Relaxed structures from a DFT study of an adlayer of atomic B on Pt(111)

They can include metastable forms and reference structures, such as a clean host or a free molecule. Learned potentials proposed many of the starting structures, and made any amorphous part.

A slab (B30Pt76), relaxed in rev-vdW-DF2 with the first 38 atoms held:
106
Lattice="12.1874 0 0 -6.0937 10.5546 0 0 0 22.5" pbc="T T F"
Pt 0 0 6
Pt 4.811 0.555 6
Pt 9.622 1.111 6
Pt 2.245 1.667 6
Pt 7.056 2.222 6
Pt -0.321 2.777 6
Pt 4.49 3.333 6
Pt 9.301 3.889 6
Pt 1.924 4.444 6
Pt 6.735 5 6
Pt -0.641 5.555 6
Pt 4.169 6.111 6
Pt -3.207 6.666 6
Pt 1.604 7.222 6
Pt 6.414 7.777 6
Pt -0.962 8.333 6
Pt 3.849 8.888 6
Pt -3.528 9.444 6
Pt 1.283 9.999 6
Pt 3.207 0.37 8.283
Pt 8.018 0.926 8.283
Pt 0.641 1.481 8.283
Pt 5.452 2.037 8.283
Pt 10.263 2.592 8.283
Pt 2.886 3.148 8.283
Pt 7.697 3.703 8.283
Pt 0.321 4.259 8.283
Pt 5.132 4.814 8.283
Pt -2.245 5.37 8.283
Pt 2.566 5.925 8.283
Pt 7.377 6.481 8.283
Pt 0 7.036 8.283
Pt 4.811 7.592 8.283
Pt -2.566 8.147 8.283
Pt 2.245 8.703 8.283
Pt -5.132 9.258 8.283
Pt -0.321 9.814 8.283
Pt 4.49 10.369 8.283
Pt 1.672 0.213 10.525
Pt 11.195 1.294 10.516
Pt 3.503 4.59 10.492
Pt -1.581 6.856 10.524
Pt 5.401 9.017 10.497
Pt 6.451 0.728 10.606
Pt 3.874 1.897 10.643
Pt 8.658 2.409 10.642
Pt 1.307 3.003 10.567
Pt 6.069 3.536 10.597
Pt -1.296 4.084 10.552
Pt 8.322 5.154 10.607
Pt 1.017 5.754 10.613
Pt 5.809 6.299 10.582
Pt -4.175 8 10.58
Pt 0.692 8.529 10.612
Pt -1.893 9.668 10.566
Pt 3.173 7.409 10.679
Pt 2.877 10.157 10.694
Pt 6.147 10.395 12.603
Pt 4.192 5.76 12.651
Pt 6.947 2.363 12.839
Pt -0.276 2.735 12.778
Pt -0.577 5.599 12.8
Pt -3.158 6.707 12.784
Pt -0.893 8.417 12.775
Pt 4.857 0.619 12.92
Pt 2.328 1.816 12.926
Pt 9.46 1.171 13.033
Pt 6.476 7.746 13.046
Pt -3.431 9.515 13.033
Pt 6.737 5.065 13.109
Pt 3.808 8.82 13.093
Pt 9.323 3.95 13.247
Pt 1.586 7.136 13.492
Pt 1.994 4.451 13.808
B 11.254 1.078 13.933
Pt 1.348 9.827 14.042
Pt 4.51 3.177 14.112
B -1.074 4.085 14.16
B 3.456 6.927 14.292
B 6.376 0.975 14.46
B 1.897 0.571 14.632
B 3.727 5.095 14.642
B 0.17 8.29 14.611
B 0.61 1.73 14.71
B 8.597 5.488 14.697
B 5.011 7.887 14.672
B -4.302 8.261 14.725
B 0.141 0.102 14.808
B 8.33 1.083 14.936
B 0.448 3.347 14.866
B 7.543 4.225 14.932
B -0.115 6.542 14.887
B 3.334 10.388 14.871
B 4.559 0.97 15.049
B 5.661 4.907 15.028
B 0.223 4.973 14.959
B -2.991 7.041 14.952
B -1.356 7.653 14.951
B 6.381 8.938 15
B 7.317 2.385 15.128
B -2.63 8.732 15.071
B 4.802 9.616 15.051
B -2.78 10.418 15.128
B 4.753 6.303 15.151
B 5.652 2.019 15.657
B 6.232 3.527 15.772
